Relaxed point defects in AlSi29NC29 (P31m)

Each is one defect in a periodic cell, named by the atoms that it adds and removes. Nearby atoms may have rearranged, and its site needn't be the most stable one. Unless it was free, the lattice is the bulk crystal's, which may come from another functional.

One Al vacancy (Al2C87N3Si87, charge -3), relaxed in r2SCAN:
179
Lattice="7.9958 4.6164 0 0 9.2327 0 0 0 25.2347" pbc="T T T"
C 2.655 1.536 1.898
C 0.003 3.067 1.898
C 5.327 6.149 1.898
C 2.662 7.689 1.897
C 7.992 10.771 1.896
C 5.333 12.307 1.896
N 2.665 4.617 2
N 5.329 9.231 2
N 7.994 13.847 2.171
Si 1.775 3.075 2.498
Si 4.452 4.614 2.498
Si 7.123 6.12 2.471
Si 1.768 6.165 2.498
Si 4.439 7.69 2.494
Si 1.736 9.229 2.471
Si 7.115 9.229 2.493
Si 4.434 10.778 2.492
Si 7.129 12.347 2.473
C 1.782 3.091 4.413
C 4.436 4.623 4.413
C 1.782 6.156 4.413
C 7.106 6.168 4.418
C 4.447 7.706 4.411
C 1.786 9.24 4.417
C 7.101 9.24 4.41
C 4.448 10.772 4.41
C 7.105 12.31 4.416
Si 0 0.003 5.009
Si 2.665 4.62 5.034
Si 5.336 6.161 5.018
Si 2.665 7.703 5.018
Si 7.991 7.695 5.019
Si 5.331 9.235 5.03
Si 2.666 10.769 5.019
Si 7.99 10.777 5.019
Si 5.335 12.31 5.018
C 2.664 1.538 6.934
C 0 3.076 6.934
C 5.326 3.075 6.934
C 2.664 4.614 6.94
C 5.327 6.152 6.934
C 2.664 7.689 6.933
C 5.329 9.23 6.939
C 7.995 10.767 6.934
C 7.994 13.846 6.933
Si 7.108 6.155 7.548
Si 1.775 9.234 7.548
Si 7.107 12.312 7.548
Si 1.776 3.078 7.554
Si 4.442 4.617 7.553
Si 1.776 6.157 7.553
Si 4.44 7.693 7.553
Si 7.109 9.234 7.553
Si 4.44 10.774 7.553
C 1.778 3.083 9.457
C 4.444 4.622 9.456
C 1.778 6.161 9.456
C 7.109 6.161 9.454
C 4.443 7.7 9.456
C 1.778 9.239 9.454
C 7.108 9.239 9.457
C 4.444 10.777 9.457
C 7.108 12.315 9.454
Si 0 0.002 10.08
Si 2.665 1.54 10.083
Si -0.001 3.079 10.082
Si 5.331 3.079 10.083
Si 2.665 4.619 10.083
Si -0.001 6.158 10.083
Si 5.331 6.157 10.082
Si 2.665 7.696 10.082
Si 5.33 9.235 10.084
C 2.663 4.614 11.978
C 5.328 6.152 11.977
C 2.664 7.69 11.977
C 7.994 7.691 11.977
C 5.329 9.23 11.979
C 2.663 10.768 11.978
C 7.993 10.768 11.978
C 5.329 12.307 11.978
C 7.994 13.846 11.976
Si 1.776 3.078 12.615
Si 4.442 4.617 12.615
Si 1.776 6.156 12.615
Si 7.107 6.155 12.614
Si 4.441 7.694 12.615
Si 1.776 9.233 12.614
Si 7.107 9.233 12.616
Si 4.442 10.772 12.616
Si 7.107 12.311 12.615
C 1.778 3.083 14.502
C 4.443 4.622 14.501
C 1.778 6.161 14.501
C 7.108 6.16 14.501
C 4.443 7.699 14.502
C 1.778 9.238 14.501
C 7.108 9.238 14.503
C 4.443 10.777 14.503
C 7.108 12.315 14.501
Si 0 0.002 15.149
Si 2.665 1.54 15.15
Si -0.001 3.079 15.15
Si 2.665 4.618 15.149
Si 5.33 3.079 15.15
Si 0 6.156 15.15
Si 5.33 6.157 15.15
Si 2.665 7.695 15.15
Si 5.33 9.234 15.15
C 2.663 4.613 17.026
C 5.328 6.152 17.029
C 2.664 7.69 17.029
C 7.993 7.69 17.029
C 5.328 9.229 17.029
C 2.663 10.767 17.029
C 7.993 10.767 17.029
C 5.328 12.306 17.029
C 7.994 13.845 17.026
Si 1.776 3.078 17.685
Si 4.44 4.617 17.684
Si 1.777 6.154 17.685
Si 7.107 6.154 17.687
Si 4.442 7.695 17.688
Si 1.775 9.233 17.686
Si 7.105 9.232 17.688
Si 4.442 10.77 17.688
Si 7.107 12.31 17.686
C 1.779 3.085 19.555
C 4.44 4.622 19.554
C 1.779 6.158 19.554
C 7.109 6.159 19.555
C 4.444 7.701 19.561
C 1.776 9.239 19.554
C 7.105 9.238 19.562
C 4.444 10.774 19.562
C 7.108 12.316 19.553
Si -0.001 0.001 20.236
Si 2.662 1.539 20.221
Si 0 3.076 20.221
Si 5.331 3.08 20.22
Si 2.665 4.618 20.226
Si 0 6.158 20.219
Si 5.332 6.155 20.221
Si 2.663 7.696 20.22
Si 5.33 9.234 20.238
C 2.659 1.535 22.079
C 0 3.07 22.08
C 2.663 4.613 22.106
C 5.329 6.147 22.079
C 2.66 7.689 22.078
C 5.328 9.227 22.122
C 7.994 10.768 22.076
C 5.329 12.307 22.077
C 7.992 13.842 22.085
Si 1.767 3.062 22.743
Si 4.46 4.614 22.743
Si 1.764 6.172 22.743
Si 7.113 6.144 22.8
Si 4.43 7.674 22.764
Si 1.764 9.233 22.799
Si 7.127 9.231 22.765
Si 4.43 10.788 22.765
Si 7.11 12.317 22.795
C 1.744 3.022 24.609
C 4.519 4.616 24.609
C 1.735 6.226 24.609
C 7.039 6.277 24.581
C 4.393 7.61 24.632
C 1.912 9.236 24.581
C 7.211 9.232 24.635
C 4.388 10.863 24.636
C 7.042 12.199 24.577
Al 5.33 9.232 25.135
Al 2.666 4.62 25.15
Si 5.378 6.142 25.153
Si 7.985 7.647 25.156
Si 2.63 7.73 25.153
Si 2.629 10.74 25.156
Si 7.981 10.819 25.154
Si 5.377 12.323 25.155

One Al vacancy (Al2C87N3Si87, charge -1, atomic moments summing to 1.1 μB), relaxed in r2SCAN:
179
Lattice="7.9958 4.6164 0 0 9.2327 0 0 0 25.2347" pbc="T T T"
C 2.653 1.535 1.896
C 0.004 3.066 1.896
C 5.329 6.148 1.895
C 2.661 7.69 1.895
C 7.992 10.773 1.895
C 5.334 12.309 1.895
N 2.665 4.617 1.995
N 5.329 9.232 1.992
N 0 0.001 2.147
Si 1.777 3.078 2.523
Si 4.449 4.614 2.523
Si 7.124 6.122 2.513
Si 1.77 6.162 2.522
Si 4.441 7.693 2.516
Si 1.737 9.23 2.511
Si 7.112 9.23 2.515
Si 4.436 10.777 2.514
Si 7.13 12.349 2.508
C 1.782 3.091 4.416
C 4.438 4.624 4.417
C 1.782 6.157 4.417
C 7.107 6.168 4.426
C 4.446 7.706 4.412
C 1.784 9.241 4.425
C 7.103 9.24 4.412
C 4.447 10.773 4.412
C 7.106 12.313 4.423
Si 0.001 0.004 5.039
Si 5.335 6.162 5.04
Si 2.666 7.702 5.039
Si 7.992 7.696 5.04
Si 5.331 9.236 5.047
Si 2.667 10.771 5.04
Si 7.991 10.777 5.039
Si 5.335 12.31 5.04
Si 2.666 4.62 5.052
C 2.665 1.538 6.94
C 5.327 3.075 6.94
C 2.664 4.614 6.945
C 0 6.151 6.939
C 5.327 6.153 6.939
C 2.664 7.69 6.939
C 7.995 7.693 6.94
C 5.329 9.23 6.942
C 7.994 13.846 6.943
Si 1.776 3.078 7.567
Si 4.442 4.618 7.569
Si 1.776 6.157 7.569
Si 7.107 6.156 7.564
Si 4.44 7.693 7.568
Si 1.776 9.234 7.565
Si 7.108 9.234 7.568
Si 4.441 10.774 7.568
Si 7.107 12.311 7.566
C 1.778 3.083 9.462
C 4.443 4.622 9.463
C 1.778 6.161 9.463
C 7.109 6.162 9.461
C 4.444 7.7 9.463
C 1.778 9.239 9.461
C 7.108 9.239 9.463
C 4.444 10.777 9.463
C 7.108 12.316 9.463
Si 0 0.002 10.092
Si 2.665 1.541 10.092
Si 0 3.079 10.092
Si 5.33 3.079 10.094
Si 2.665 4.618 10.093
Si 0 6.157 10.093
Si 5.331 6.157 10.092
Si 2.665 7.696 10.092
Si 5.33 9.235 10.093
C 2.663 4.613 11.985
C 5.328 6.151 11.984
C 2.663 7.69 11.983
C 7.993 7.69 11.984
C 5.328 9.229 11.985
C 2.663 10.767 11.984
C 7.994 10.768 11.985
C 5.329 12.307 11.986
C 7.993 13.845 11.984
Si 1.776 3.077 12.617
Si 4.441 4.616 12.619
Si 1.776 6.155 12.618
Si 7.106 6.155 12.617
Si 4.441 7.693 12.618
Si 1.776 9.232 12.617
Si 7.106 9.233 12.618
Si 4.441 10.771 12.618
Si 7.106 12.31 12.619
C 1.777 3.082 14.506
C 4.443 4.621 14.508
C 1.777 6.16 14.507
C 7.108 6.16 14.506
C 4.443 7.699 14.507
C 1.778 9.238 14.506
C 7.108 9.238 14.507
C 4.443 10.776 14.507
C 7.108 12.315 14.509
Si 0 0.002 15.143
Si 2.665 1.54 15.144
Si 0 3.079 15.144
Si 5.33 3.078 15.145
Si 2.664 4.617 15.143
Si -0.001 6.156 15.145
Si 5.331 6.157 15.144
Si 2.665 7.695 15.144
Si 5.33 9.234 15.144
C 2.663 4.612 17.028
C 5.328 6.151 17.03
C 2.663 7.689 17.03
C 7.993 7.689 17.03
C 5.328 9.228 17.029
C 2.663 10.767 17.03
C 7.994 10.767 17.031
C 5.328 12.306 17.032
C 7.993 13.845 17.028
Si 1.776 3.078 17.669
Si 4.439 4.616 17.67
Si 1.777 6.153 17.67
Si 7.106 6.154 17.669
Si 4.441 7.694 17.671
Si 1.775 9.232 17.669
Si 7.104 9.231 17.671
Si 4.441 10.769 17.671
Si 7.107 12.31 17.67
C 1.778 3.084 19.551
C 4.44 4.621 19.552
C 1.779 6.157 19.552
C 7.109 6.159 19.552
C 4.444 7.701 19.555
C 1.776 9.238 19.552
C 7.105 9.238 19.555
C 4.445 10.774 19.555
C 7.108 12.315 19.552
Si 2.665 1.541 20.192
Si 0 3.08 20.192
Si 5.329 3.079 20.194
Si 2.664 4.616 20.205
Si 7.995 4.617 20.199
Si 0 6.156 20.194
Si 5.329 6.155 20.192
Si 2.664 7.694 20.192
Si 5.33 9.233 20.209
C 2.662 4.611 22.098
C 5.325 6.148 22.066
C -0.001 6.15 22.067
C 2.661 7.686 22.066
C 7.995 7.69 22.066
C 5.327 9.226 22.106
C 2.662 10.768 22.066
C 5.327 12.307 22.067
C 7.993 13.843 22.087
Si 1.769 3.064 22.721
Si 4.455 4.613 22.723
Si 1.767 6.166 22.723
Si 7.105 6.153 22.722
Si 4.432 7.677 22.73
Si 1.776 9.23 22.724
Si 7.122 9.232 22.729
Si 4.433 10.784 22.729
Si 7.106 12.309 22.731
C 1.743 3.02 24.597
C 4.516 4.615 24.599
C 1.737 6.221 24.599
C 7.019 6.307 24.551
C 4.4 7.623 24.609
C 1.944 9.233 24.552
C 7.192 9.232 24.609
C 4.397 10.847 24.609
C 7.037 12.19 24.559
Si 2.637 1.543 25.186
Si 0.018 3.059 25.186
Si 5.346 3.101 25.184
Al 2.665 4.618 25.165
Si 5.333 6.134 25.182
Si 0.011 6.18 25.184
Si 2.644 7.688 25.181
Al 5.329 9.232 25.159

One Al vacancy (Al2C87N3Si87, charge -2, atomic moments summing to 0.5 μB), relaxed in r2SCAN:
179
Lattice="7.9958 4.6164 0 0 9.2327 0 0 0 25.2347" pbc="T T T"
C 2.656 1.538 1.891
C 0.004 3.071 1.892
C 5.327 6.151 1.895
C 2.664 7.691 1.895
C 7.994 10.776 1.898
C 5.337 12.313 1.897
N 2.665 4.619 1.996
N 5.33 9.234 1.995
N 7.991 13.842 2.159
Si 1.776 3.077 2.507
Si 4.45 4.621 2.511
Si 7.124 6.121 2.48
Si 1.775 6.167 2.512
Si 4.441 7.692 2.504
Si 1.736 9.231 2.483
Si 7.114 9.229 2.504
Si 4.434 10.778 2.503
Si 7.129 12.348 2.506
C 1.782 3.091 4.414
C 4.438 4.624 4.416
C 1.781 6.158 4.417
C 7.107 6.168 4.417
C 4.448 7.708 4.412
C 1.785 9.241 4.417
C 7.102 9.241 4.411
C 4.448 10.773 4.411
C 7.105 12.311 4.426
Si 0.002 0.006 5.023
Si 2.666 4.621 5.042
Si 5.337 6.163 5.028
Si 2.666 7.705 5.028
Si 7.991 7.695 5.027
Si 5.331 9.237 5.04
Si 2.666 10.77 5.027
Si 7.991 10.776 5.032
Si 5.334 12.31 5.032
C 2.665 1.539 6.936
C 0 3.077 6.937
C 5.326 3.076 6.939
C 2.663 4.613 6.943
C 0 6.151 6.939
C 5.328 6.153 6.937
C 2.664 7.69 6.937
C 5.329 9.23 6.944
C 7.994 13.846 6.938
Si 1.776 3.078 7.562
Si 4.442 4.618 7.562
Si 1.777 6.157 7.562
Si 7.108 6.156 7.556
Si 4.44 7.693 7.561
Si 1.776 9.235 7.556
Si 7.109 9.234 7.561
Si 4.44 10.775 7.561
Si 7.107 12.312 7.556
C 1.779 3.084 9.462
C 4.443 4.622 9.462
C 1.778 6.162 9.462
C 7.108 6.162 9.459
C 4.444 7.701 9.461
C 1.779 9.238 9.458
C 7.108 9.238 9.461
C 4.443 10.777 9.461
C 7.109 12.316 9.458
Si 0 0.002 10.085
Si 2.665 1.54 10.088
Si 0 3.079 10.088
Si 5.332 3.079 10.087
Si 2.665 4.62 10.09
Si 5.331 6.157 10.089
Si 2.665 7.696 10.088
Si 5.33 9.235 10.091
Si 7.995 10.774 10.087
C 2.663 4.612 11.984
C 5.329 6.152 11.983
C 2.663 7.691 11.983
C 7.993 7.69 11.983
C 5.328 9.228 11.985
C 2.663 10.768 11.982
C 7.994 10.768 11.982
C 5.328 12.307 11.982
C 7.994 13.845 11.981
Si 1.775 3.077 12.618
Si 4.441 4.617 12.618
Si 1.776 6.155 12.617
Si 7.107 6.155 12.617
Si 4.44 7.693 12.618
Si 1.776 9.233 12.617
Si 7.107 9.233 12.618
Si 4.441 10.772 12.618
Si 7.106 12.31 12.615
C 1.778 3.083 14.507
C 4.443 4.621 14.506
C 1.777 6.16 14.506
C 7.107 6.16 14.506
C 4.443 7.699 14.507
C 1.778 9.237 14.505
C 7.108 9.237 14.506
C 4.442 10.776 14.506
C 7.108 12.316 14.504
Si -0.001 0.001 15.146
Si 2.665 1.539 15.148
Si 5.331 3.078 15.147
Si 2.665 4.618 15.147
Si 5.33 6.156 15.148
Si 2.665 7.695 15.148
Si 7.995 7.695 15.148
Si 5.33 9.234 15.148
Si 7.994 10.773 15.147
C 2.663 4.611 17.028
C 5.328 6.15 17.031
C 2.662 7.689 17.031
C 7.992 7.689 17.031
C 5.328 9.227 17.03
C 2.663 10.766 17.03
C 7.993 10.766 17.029
C 5.327 12.305 17.029
C 7.993 13.843 17.028
Si 1.776 3.077 17.677
Si 4.439 4.614 17.677
Si 1.775 6.153 17.677
Si 7.107 6.153 17.679
Si 4.441 7.693 17.68
Si 1.774 9.232 17.679
Si 7.104 9.232 17.68
Si 4.442 10.769 17.68
Si 7.106 12.309 17.677
C 1.778 3.084 19.552
C 4.439 4.621 19.553
C 1.779 6.157 19.553
C 7.108 6.158 19.553
C 4.443 7.698 19.558
C 1.776 9.237 19.553
C 7.104 9.235 19.558
C 4.443 10.772 19.559
C 7.108 12.315 19.551
Si 2.661 1.539 20.207
Si 0 3.075 20.208
Si 5.329 3.078 20.201
Si 2.664 4.616 20.215
Si 7.994 4.617 20.217
Si 0 6.155 20.201
Si 5.331 6.154 20.21
Si 2.663 7.695 20.209
Si 5.328 9.23 20.223
C 2.658 1.534 22.07
C 0.002 3.068 22.072
C 2.662 4.61 22.101
C 5.329 6.146 22.073
C 2.659 7.688 22.072
C 5.327 9.224 22.112
C 7.994 10.762 22.069
C 5.324 12.303 22.069
C 7.994 13.846 22.084
Si 1.767 3.061 22.734
Si 4.457 4.617 22.73
Si 1.77 6.169 22.729
Si 7.124 9.224 22.743
Si 4.426 10.781 22.742
Si 7.111 12.316 22.722
Si 7.108 6.151 22.784
Si 4.43 7.674 22.75
Si 1.77 9.231 22.777
C 1.744 3.025 24.603
C 4.518 4.63 24.6
C 1.747 6.23 24.6
C 7.04 6.273 24.575
C 4.393 7.614 24.621
C 1.907 9.233 24.574
C 7.2 9.247 24.617
C 4.406 10.859 24.616
C 7.029 12.173 24.551
Al 5.327 9.225 25.144
Si 2.625 1.515 25.163
Si 5.34 3.115 25.181
Al 2.667 4.62 25.156
Si 0.025 6.179 25.18
Si 5.374 6.155 25.16
Si 7.989 7.65 25.16
Si 2.641 7.728 25.162

One Si vacancy (Al3C87N3Si86, charge -4), loosely relaxed in r2SCAN:
179
Lattice="7.9958 4.6164 0 0 9.2327 0 0 0 25.2347" pbc="T T T"
C 2.659 1.541 1.904
C 0.005 3.075 1.904
C 5.322 6.151 1.905
C 2.666 7.687 1.905
C 7.994 10.767 1.904
C 5.328 12.308 1.904
N 2.664 4.617 2.002
N 5.33 9.233 1.999
N 7.994 4.616 2.076
Si 1.779 3.082 2.512
Si 4.443 4.615 2.513
Si 7.117 6.135 2.495
Si 1.773 6.159 2.513
Si 4.442 7.695 2.511
Si 1.752 9.232 2.496
Si 7.111 9.231 2.509
Si 4.437 10.776 2.509
Si 7.121 12.335 2.496
C 1.782 3.092 4.414
C 4.436 4.624 4.414
C 1.783 6.156 4.413
C 7.11 6.163 4.413
C 4.447 7.708 4.411
C 1.778 9.241 4.412
C 7.1 9.24 4.411
C 4.448 10.772 4.411
C 7.109 12.318 4.413
Si 0.001 0.005 5.036
Si 2.665 1.54 5.033
Si 5.332 6.16 5.034
Si 2.667 7.699 5.033
Si 7.994 7.696 5.034
Si 5.331 9.238 5.047
Si 7.992 10.776 5.033
Si 5.334 12.311 5.034
Si 2.666 4.622 5.05
C 2.665 1.538 6.93
C 5.328 3.075 6.93
C 2.664 4.614 6.939
C 5.329 6.152 6.93
C 2.663 7.692 6.93
C 7.994 7.693 6.931
C 5.329 9.23 6.938
C 7.995 10.769 6.929
C 7.994 13.846 6.933
Si 1.775 3.077 7.569
Si 4.442 4.62 7.569
Si 1.778 6.158 7.568
Si 7.109 6.156 7.566
Si 4.439 7.692 7.568
Si 1.776 9.236 7.566
Si 7.108 9.237 7.567
Si 4.443 10.774 7.568
Si 7.106 12.31 7.566
C 1.778 3.083 9.454
C 4.445 4.623 9.453
C 1.778 6.163 9.453
C 7.109 6.162 9.452
C 4.443 7.699 9.453
C 1.778 9.239 9.452
C 7.109 9.238 9.453
C 4.443 10.778 9.454
C 7.109 12.316 9.453
Si 0.001 0.004 10.099
Si 2.664 1.54 10.1
Si 0.001 3.078 10.1
Si 5.332 3.078 10.099
Si 2.666 4.621 10.098
Si 5.329 6.158 10.1
Si 2.667 7.695 10.099
Si 5.331 9.236 10.1
Si 7.994 10.773 10.099
C 2.664 4.614 11.973
C 5.329 6.152 11.977
C 2.664 7.691 11.976
C 7.994 7.691 11.978
C 5.329 9.23 11.977
C 2.664 10.768 11.977
C 7.994 10.768 11.976
C 5.328 12.307 11.976
C 7.994 13.846 11.976
Si 1.777 3.079 12.632
Si 4.44 4.618 12.632
Si 1.778 6.155 12.631
Si 7.108 6.156 12.635
Si 4.441 7.694 12.634
Si 1.776 9.234 12.635
Si 7.106 9.235 12.635
Si 4.443 10.771 12.635
Si 7.106 12.309 12.634
C 1.78 3.085 14.498
C 4.442 4.623 14.498
C 1.78 6.159 14.498
C 7.108 6.161 14.502
C 4.444 7.7 14.505
C 1.779 9.238 14.502
C 7.107 9.238 14.505
C 4.444 10.775 14.506
C 7.108 12.315 14.5
Si 0.001 0.003 15.181
Si 2.663 1.542 15.17
Si 0.003 3.078 15.17
Si 5.33 3.08 15.167
Si 2.666 4.619 15.166
Si 0.001 6.156 15.168
Si 5.33 6.156 15.171
Si 2.665 7.694 15.17
Si 5.331 9.235 15.176
C 2.662 1.542 17.028
C 0.005 3.076 17.028
C 5.323 3.077 17.024
C 2.663 4.613 17.036
C 0.003 6.147 17.024
C 5.323 6.147 17.028
C 2.664 7.684 17.027
C 5.329 9.228 17.048
C 7.993 13.845 17.024
Si 1.773 3.072 17.688
Si 4.448 4.616 17.688
Si 1.773 6.161 17.688
Si 7.11 6.152 17.742
Si 4.438 7.687 17.712
Si 1.771 9.234 17.738
Si 7.113 9.231 17.71
Si 4.438 10.776 17.709
Si 7.11 12.315 17.725
C 7.032 6.29 19.507
C 1.925 9.237 19.505
C 7.04 12.196 19.503
C 1.782 3.09 19.567
C 4.44 4.624 19.567
C 1.781 6.16 19.567
C 4.433 7.682 19.588
C 7.126 9.241 19.589
C 4.436 10.793 19.589
Si 2.666 4.62 20.193
Si 5.383 6.156 20.167
Si 7.976 7.649 20.167
Si 2.638 7.74 20.167
Si 5.329 9.232 20.192
Si 2.633 10.736 20.17
Si 7.984 10.818 20.172
Si 5.375 12.325 20.173
C 2.664 1.541 22.074
C 0.002 3.078 22.074
C 5.327 3.078 22.074
C 2.664 4.617 22.114
C 0.002 6.153 22.074
C 5.327 6.153 22.077
C 2.664 7.691 22.076
C 5.329 9.23 22.119
C 7.994 4.615 22.492
Si 1.766 3.062 22.703
Si 4.466 4.62 22.705
Si 1.765 6.179 22.705
Si 7.1 6.169 22.69
Si 4.43 7.676 22.705
Si 1.791 9.234 22.691
Si 7.131 9.234 22.704
Si 4.43 10.793 22.703
Si 7.101 12.301 22.694
Al 0.001 0.005 24.64
C 1.738 3.013 24.61
C 4.531 4.621 24.612
C 1.732 6.238 24.612
C 7.033 6.292 24.628
C 4.4 7.625 24.61
C 1.928 9.238 24.627
C 7.198 9.238 24.611
C 4.398 10.855 24.611
C 7.037 12.192 24.625
Al 2.666 4.622 25.118
Al 5.331 9.235 25.114
Si 5.333 6.164 25.17
Si 2.669 7.702 25.169
Si 7.992 7.699 25.17
Si 2.67 10.773 25.17
Si 7.99 10.774 25.169
Si 5.332 12.308 25.17

One Si vacancy (Al3C87N3Si86, charge -2, atomic moments summing to 1.1 μB), loosely relaxed in r2SCAN:
179
Lattice="7.9958 4.6164 0 0 9.2327 0 0 0 25.2347" pbc="T T T"
C 2.661 1.542 1.905
C 0.006 3.077 1.905
C 5.322 6.152 1.905
C 2.667 7.687 1.905
C 7.994 10.768 1.904
C 5.329 12.309 1.904
N 2.665 4.619 2.001
N 5.33 9.234 2
N 0 0.001 2.062
Si 1.78 3.084 2.519
Si 4.444 4.616 2.519
Si 7.116 6.137 2.5
Si 1.773 6.16 2.519
Si 4.443 7.697 2.518
Si 1.754 9.232 2.501
Si 7.111 9.232 2.518
Si 4.438 10.777 2.518
Si 7.122 12.336 2.501
C 1.783 3.093 4.418
C 4.437 4.625 4.418
C 1.783 6.157 4.418
C 7.111 6.162 4.415
C 4.448 7.709 4.416
C 1.777 9.242 4.415
C 7.101 9.242 4.417
C 4.449 10.773 4.417
C 7.11 12.321 4.415
Si 0.001 0.005 5.042
Si 2.666 1.541 5.037
Si 5.334 3.081 5.037
Si 5.334 6.161 5.036
Si 2.666 7.702 5.036
Si 7.995 7.697 5.036
Si 7.994 10.778 5.037
Si 2.666 4.621 5.053
Si 5.331 9.237 5.051
C 5.329 3.076 6.936
C 2.664 4.615 6.944
C 5.329 6.153 6.935
C 2.664 7.692 6.935
C 7.995 7.693 6.936
C 5.329 9.231 6.944
C 2.665 10.77 6.936
C 7.995 10.769 6.936
C 7.994 13.847 6.941
Si 1.776 3.078 7.568
Si 4.444 4.618 7.568
Si 1.776 6.158 7.568
Si 7.107 6.157 7.566
Si 4.441 7.694 7.568
Si 1.777 9.235 7.566
Si 7.109 9.235 7.569
Si 4.442 10.775 7.569
Si 7.107 12.311 7.567
C 1.778 3.083 9.458
C 4.444 4.623 9.458
C 1.778 6.162 9.459
C 7.109 6.162 9.458
C 4.443 7.7 9.458
C 1.778 9.239 9.458
C 7.109 9.239 9.459
C 4.443 10.778 9.46
C 7.109 12.316 9.459
Si 0 0.003 10.096
Si 2.665 1.541 10.096
Si 0 3.079 10.096
Si 5.331 3.08 10.096
Si 2.665 4.619 10.094
Si 0 6.157 10.096
Si 5.331 6.157 10.095
Si 2.665 7.697 10.095
Si 5.33 9.235 10.095
C 2.663 4.613 11.977
C 5.329 6.152 11.979
C 2.663 7.691 11.98
C 7.993 7.69 11.98
C 5.328 9.228 11.979
C 2.663 10.767 11.98
C 7.993 10.767 11.98
C 5.328 12.306 11.981
C 7.993 13.845 11.98
Si 1.776 3.078 12.622
Si 4.44 4.617 12.622
Si 1.777 6.155 12.622
Si 7.106 6.155 12.625
Si 4.441 7.694 12.624
Si 1.775 9.232 12.625
Si 7.106 9.232 12.624
Si 4.441 10.77 12.623
Si 7.107 12.311 12.625
C 1.778 3.084 14.499
C 4.441 4.621 14.498
C 1.778 6.159 14.498
C 7.108 6.16 14.504
C 4.444 7.7 14.503
C 1.778 9.238 14.504
C 7.107 9.238 14.502
C 4.444 10.776 14.502
C 7.108 12.315 14.504
Si -0.001 0.001 15.159
Si 2.665 1.543 15.151
Si 0.002 3.08 15.151
Si 5.328 3.08 15.151
Si 2.665 4.618 15.151
Si 0.002 6.155 15.151
Si 5.327 6.155 15.151
Si 2.665 7.693 15.151
Si 5.33 9.234 15.156
C 2.663 1.54 17.021
C 0.002 3.076 17.021
C 5.323 3.075 17.02
C 2.663 4.612 17.03
C 0.002 6.147 17.02
C 5.322 6.148 17.021
C 2.664 7.683 17.021
C 5.328 9.228 17.035
C 7.993 13.844 17.035
Si 1.775 3.076 17.675
Si 4.443 4.614 17.675
Si 1.774 6.156 17.676
Si 7.105 6.155 17.684
Si 4.439 7.691 17.686
Si 1.777 9.231 17.685
Si 7.109 9.233 17.684
Si 4.439 10.774 17.684
Si 7.105 12.307 17.688
C 7.018 6.312 19.493
C 1.949 9.236 19.494
C 7.033 12.183 19.497
C 1.781 3.088 19.559
C 4.438 4.62 19.558
C 1.78 6.155 19.559
C 4.439 7.692 19.568
C 7.113 9.235 19.566
C 4.439 10.779 19.566
Si 2.641 1.535 20.198
Si 0.007 3.057 20.198
Si 5.352 3.096 20.194
Si 2.666 4.619 20.204
Si 5.344 6.145 20.194
Si 0.002 6.183 20.193
Si 2.648 7.703 20.193
Si 5.329 9.232 20.202
C 2.664 1.541 22.078
C 0.002 3.078 22.079
C 5.326 3.077 22.076
C 2.665 4.616 22.112
C 0.001 6.152 22.075
C 5.328 6.153 22.079
C 2.664 7.691 22.078
C 5.329 9.231 22.113
C 0 0.001 22.455
Si 1.768 3.065 22.722
Si 4.463 4.619 22.721
Si 1.766 6.176 22.721
Si 7.102 6.166 22.714
Si 4.432 7.679 22.721
Si 1.787 9.235 22.713
Si 7.127 9.235 22.72
Si 4.433 10.791 22.719
Si 7.104 12.306 22.71
C 1.739 3.015 24.613
C 4.53 4.621 24.612
C 1.733 6.237 24.612
C 7.034 6.291 24.627
C 4.402 7.627 24.61
C 1.927 9.239 24.625
C 7.196 9.238 24.612
C 4.399 10.853 24.613
C 7.039 12.195 24.621
Al 0.002 0.006 24.697
Al 2.667 4.622 25.144
Al 5.331 9.236 25.139
Si 5.332 6.164 25.179
Si 2.67 7.701 25.178
Si 7.993 7.701 25.18
Si 2.671 10.774 25.18
Si 7.991 10.774 25.178
Si 5.332 12.309 25.179
